Relaxed structures from a DFT study of Cu substituting for Al at the coincidence interface of Al-terminated θ-CuAl2(001) with O-terminated α-quartz SiO2(0001)

They can include metastable forms and reference structures, such as a clean host or a free molecule. Learned potentials proposed many of the starting structures, and made any amorphous part.

A slab (Al59Cu31O60Si25, net moment 1.7 μB), relaxed in r2SCAN with the first 33 atoms held:
175
Lattice="6.0007 6.0007 0 -12.0015 6.0007 0 0 0 34.44" pbc="T T F"
Si 0.973 8.276 14.96
Si -8.948 5.575 15.169
Si -3.844 6.82 15.224
Si -0.735 3.488 15.343
Si -7.188 10.127 15.366
O -0.461 8.734 15.455
O -10.153 6.341 15.935
O -2.442 6.659 16.078
O 3.544 3.689 16.25
O -8.274 4.513 16.232
O -5.091 6.608 16.162
O 2.003 7.923 16.155
O 0.512 3.317 16.334
O -2.027 3.926 16.295
Al -1.923 8.589 16.326
O -5.868 10.186 16.315
Al -11.251 5.637 17.222
Cu -9.641 8.009 17.177
Al -3.192 2.905 17.411
Al -2.028 5.475 17.397
Cu 2.129 6.307 17.576
Al 0.736 4.32 17.81
Al -5.433 6.169 17.845
Al 3.356 4.197 17.956
Al -7.807 4.883 18.028
Cu -5.854 8.768 18.124
Cu 0.384 1.928 18.578
Cu -5.693 3.621 18.627
Al 4.371 6.695 18.581
Al -0.073 6.829 18.58
Al -7.758 7.617 18.769
Cu -3.624 4.786 19.001
Al -4.044 9.908 18.999
O -8.61 7.804 6.535
O -3.506 9.715 6.498
O -0.244 0.704 6.581
O -3.259 3.981 6.572
O 1.532 5.706 6.675
O -10.895 6.533 7.424
O -6.269 7.828 7.607
O -2.167 4.126 7.753
O 2.661 5.831 7.818
Si -4.078 9.253 7.902
Si -7.911 7.769 7.986
Si -3.75 4.033 8.113
O -5.755 9.1 8.076
Si -0.338 0.585 8.19
Si 1.134 5.421 8.216
O -3.462 7.805 8.327
O -4.455 5.331 8.739
O -4.352 2.748 8.833
O 0.85 3.962 8.789
O -8.24 6.421 8.815
O 5.198 5.303 8.98
O -8.243 9 8.993
O -0.694 1.845 9.112
O 0.286 6.512 9.06
O -3.824 10.295 9.142
Si -3.897 6.705 9.399
Si -0.032 3.114 9.841
Si -7.516 10.154 9.835
Si -8.956 5.437 9.856
Si 0.895 7.782 9.874
O -2.596 6.332 10.29
O -1.21 4.042 10.41
O -5.058 7.266 10.376
O -7.798 4.746 10.749
O 3.326 4.903 10.687
O -0.261 8.588 10.651
O -9.934 6.251 10.876
O 1.954 7.191 10.938
O -6.461 9.521 10.895
O 0.882 2.593 11.073
Si -1.94 5.212 11.226
Si -5.689 8.239 11.475
Si -6.91 3.724 11.588
Si 2.692 5.969 11.693
Si -10.467 7.372 11.904
O -3.109 4.445 12.045
O -0.889 5.978 12.185
O -5.742 4.554 12.348
O -6.725 7.333 12.338
O -4.514 8.786 12.453
O 1.602 5.12 12.563
O 3.803 6.693 12.608
O -1.879 9.013 12.702
O -9.254 7.945 12.832
O 0.413 0.739 12.904
Si -4.315 4.62 13.085
Si 0.266 5.691 13.27
Si -3.318 9.238 13.383
Si -7.781 7.762 13.475
Si -1.007 0.797 13.673
O -4.027 6.045 13.836
O -9.486 4.76 13.883
O 0.763 7.033 13.979
O -7.145 9.104 14.12
O -4.252 3.468 14.193
O -0.399 4.7 14.35
O -1.114 2.176 14.516
O -7.86 6.65 14.663
O 4.765 5.63 14.765
O -3.393 8.397 14.839
Cu -1.884 8.473 18.862
Cu -9.753 6.35 19.2
Cu -1.035 4.242 19.512
Cu -4.08 7.396 19.532
Cu 2.039 7.694 19.583
Cu -7.02 10.348 19.695
Al -2.113 6.3 20.622
Al 0.957 5.414 20.739
Al -6.009 8.327 20.842
Al -0.177 2.262 20.904
Al 2.884 3.477 20.933
Al -5.135 5.418 20.856
Al -0.104 8.377 20.885
Al -3.125 3.509 21.038
Al 3.915 6.282 21.076
Al -7.938 6.365 21.074
Al -2.884 9.213 21.106
Al -4.9 11.154 21.149
Cu -10.064 7.356 21.914
Cu -1.017 4.37 21.991
Cu 1.928 7.388 22.027
Cu -6.994 4.354 22.091
Cu -4.04 7.31 22.08
Cu -7.013 10.295 22.127
Al 1.021 3.363 23.202
Al -3.063 5.32 23.247
Al -0.059 6.367 23.203
Al -0.082 0.386 23.285
Al -1.993 2.298 23.255
Al -4.993 3.435 23.309
Al -9.067 5.277 23.317
Al 2.892 5.256 23.326
Al -7.992 8.251 23.265
Al -4.981 9.347 23.321
Al -6.022 6.331 23.39
Al -1.94 8.257 23.372
Cu -1.009 4.326 24.394
Cu -10.038 7.327 24.449
Cu 1.976 7.335 24.426
Cu -7.043 4.314 24.528
Cu -4.002 7.343 24.49
Cu -7.034 10.304 24.514
Al -0.077 2.277 25.593
Al -3.118 3.441 25.572
Cu -4.887 5.199 25.564
Al 1.015 5.288 25.584
Al -1.963 6.347 25.595
Al -7.987 6.364 25.647
Al 4.013 6.382 25.633
Al -0.052 8.271 25.633
Al 2.911 3.35 25.683
Al -6.064 8.249 25.658
Al -3.101 9.394 25.687
Al -5.004 11.298 25.668
Cu -1.044 4.318 26.838
Cu -3.981 7.36 26.921
Cu 1.971 7.359 26.877
Cu -7.082 4.261 26.961
Cu -10.04 7.343 26.957
Cu -7.068 10.325 26.97
Al -5.979 6.264 27.74
Al -4.931 3.485 27.812
Al -3.098 5.275 27.835
Al -1.82 8.086 27.846
Al -0.16 0.45 27.876
Al -2.001 2.316 27.853
Al 0.988 3.428 27.871
Al -9.148 5.245 27.904
Al 2.829 5.279 27.864
Al -7.852 8.133 27.863
Al -4.98 9.403 27.909
Al 0.033 6.24 27.958

A slab (Al59Cu31O60Si25, net moment 1.7 μB), relaxed in r2SCAN with the first 33 atoms held:
175
Lattice="6.0007 6.0007 0 -12.0015 6.0007 0 0 0 34.44" pbc="T T F"
Si 0.973 8.276 14.96
Si -8.948 5.575 15.169
Si -3.844 6.82 15.224
Si -0.735 3.488 15.343
Si -7.188 10.127 15.366
O -0.461 8.734 15.455
O -10.153 6.341 15.935
O -2.442 6.659 16.078
O 3.544 3.689 16.25
O -8.274 4.513 16.232
O -5.091 6.608 16.162
O 2.003 7.923 16.155
O 0.512 3.317 16.334
O -2.027 3.926 16.295
Al -1.923 8.589 16.326
O -5.868 10.186 16.315
Al -11.251 5.637 17.222
Cu -9.641 8.009 17.177
Al -3.192 2.905 17.411
Al -2.028 5.475 17.397
Cu 2.129 6.307 17.576
Al 0.736 4.32 17.81
Al -5.433 6.169 17.845
Al 3.356 4.197 17.956
Al -7.807 4.883 18.028
Cu -5.854 8.768 18.124
Cu 0.384 1.928 18.578
Cu -5.693 3.621 18.627
Al 4.371 6.695 18.581
Al -0.073 6.829 18.58
Al -7.758 7.617 18.769
Cu -3.624 4.786 19.001
Al -4.044 9.908 18.999
O -8.611 7.804 6.536
O -3.508 9.716 6.499
O -0.245 0.694 6.579
O -3.261 3.976 6.57
O 1.543 5.704 6.677
O -10.895 6.525 7.422
O -6.27 7.83 7.605
O -2.166 4.125 7.748
O 2.668 5.832 7.824
Si -4.078 9.253 7.904
Si -7.911 7.769 7.986
Si -3.747 4.031 8.113
O -5.755 9.1 8.08
Si -0.337 0.582 8.189
Si 1.139 5.421 8.217
O -3.461 7.805 8.328
O -4.452 5.33 8.738
O -4.345 2.748 8.839
O 0.853 3.964 8.791
O -8.239 6.42 8.813
O 5.199 5.303 8.986
O -8.242 8.999 8.994
O -0.69 1.846 9.106
O 0.288 6.514 9.057
O -3.823 10.295 9.144
Si -3.896 6.705 9.399
Si -0.031 3.114 9.839
Si -7.515 10.152 9.837
Si -8.954 5.437 9.856
Si 0.896 7.781 9.875
O -2.596 6.333 10.291
O -1.212 4.041 10.405
O -5.058 7.265 10.375
O -7.796 4.747 10.75
O 3.325 4.9 10.689
O -0.261 8.588 10.65
O -9.933 6.253 10.875
O 1.951 7.187 10.941
O -6.46 9.519 10.896
O 0.88 2.593 11.074
Si -1.938 5.211 11.225
Si -5.687 8.237 11.476
Si -6.908 3.724 11.588
Si 2.694 5.966 11.695
Si -10.466 7.373 11.904
O -3.105 4.444 12.047
O -0.884 5.975 12.181
O -5.739 4.554 12.346
O -6.723 7.332 12.339
O -4.511 8.784 12.451
O 1.607 5.118 12.57
O 3.806 6.694 12.606
O -1.877 9.014 12.703
O -9.252 7.947 12.83
O 0.416 0.739 12.906
Si -4.313 4.619 13.085
Si 0.268 5.69 13.271
Si -3.317 9.238 13.383
Si -7.78 7.762 13.475
Si -1.005 0.797 13.673
O -4.026 6.045 13.836
O -9.486 4.76 13.883
O 0.762 7.034 13.977
O -7.144 9.104 14.12
O -4.252 3.468 14.193
O -0.4 4.701 14.351
O -1.114 2.176 14.515
O -7.861 6.65 14.663
O 4.765 5.63 14.765
O -3.393 8.397 14.839
Cu -1.885 8.473 18.867
Cu -9.755 6.345 19.188
Cu -1.032 4.253 19.51
Cu -4.088 7.4 19.538
Cu 2.039 7.694 19.582
Cu -7.028 10.351 19.705
Al -2.114 6.313 20.616
Al 0.958 5.426 20.736
Al -6.016 8.337 20.849
Al -0.174 2.273 20.905
Al 2.879 3.484 20.94
Al -5.128 5.413 20.862
Al -0.106 8.398 20.877
Al -3.11 3.503 21.032
Al 3.912 6.291 21.078
Al -7.968 6.375 21.073
Al -2.885 9.224 21.113
Al -4.903 11.167 21.154
Cu -10.076 7.367 21.937
Cu -1.012 4.387 21.985
Cu 1.921 7.391 22.03
Cu -7 4.372 22.101
Cu -4.046 7.321 22.088
Cu -7.014 10.309 22.143
Al -1.993 2.307 23.249
Al 1.018 3.375 23.208
Al -3.05 5.329 23.235
Al -0.073 6.394 23.208
Al -0.084 0.397 23.305
Al -5 3.421 23.298
Al -9.077 5.297 23.339
Al 2.888 5.272 23.333
Al -6.081 6.404 23.321
Al -8.036 8.295 23.284
Al -4.989 9.368 23.345
Al -1.952 8.286 23.396
Cu -1.014 4.353 24.383
Cu 1.955 7.355 24.435
Cu -7.032 4.359 24.531
Cu -10.051 7.339 24.482
Cu -4.037 7.34 24.495
Cu -7.044 10.334 24.541
Al -0.098 2.309 25.588
Al -3.064 3.402 25.577
Al 1.016 5.302 25.591
Al -1.955 6.389 25.606
Al 3.987 6.409 25.632
Al 2.906 3.361 25.699
Al -4.974 5.281 25.66
Al -8.011 6.402 25.691
Al -6.089 8.288 25.707
Al -0.027 8.343 25.746
Al -3.1 9.408 25.692
Al -5.026 11.323 25.738
Cu -1.016 4.345 26.814
Cu -4.026 7.337 26.94
Cu 1.97 7.333 26.888
Cu -7.048 4.328 26.978
Cu -10.082 7.339 27.002
Cu -7.056 10.375 27.017
Cu -4.708 3.63 27.623
Al -0.352 0.653 27.859
Al 0.971 3.428 27.898
Al -9.127 5.228 27.935
Al -2.99 5.322 27.946
Al 2.814 5.273 27.891
Al -0.039 6.314 27.919
Al -7.92 8.209 27.924
Al -1.896 8.176 27.883
Al -4.967 9.394 27.95
Al -2.244 2.566 28.048
Al -6.057 6.336 27.961
